Relaxed structures from a DFT study of the gas-phase addition MoOCl4 + H2O → Mo(OH)2Cl4

They can include metastable forms and fragments. Learned potentials proposed many of the starting structures.

A free molecule (4 Cl, 2 H, 1 Mo and 2 O atoms, singlet), relaxed in ωB97X-D3(BJ):
9
pbc="F F F"
Mo -0.239 -0.143 -0.191
Cl -1.846 -1.096 -1.472
Cl 1.463 0.868 1.167
Cl -1.43 1.803 -0.383
Cl 0.761 -2.202 -0.152
O -0.91 -0.412 1.475
H -0.498 -0.137 2.308
O 0.932 0.426 -1.458
H 1.765 0.894 -1.294

The reactants' complex (4 Cl, 2 H, 1 Mo and 2 O atoms, singlet), relaxed in ωB97X-D3(BJ):
9
pbc="F F F"
Mo 0.175 0.023 -0.877
Cl -1.633 -1.3 -1.232
Cl -1.215 1.832 -0.69
Cl 1.351 -1.831 -0.208
Cl 1.786 1.284 0.19
O 0.703 0.188 -2.409
O -0.575 -0.202 1.432
H 0.097 -0.663 1.955
H -0.689 0.668 1.839
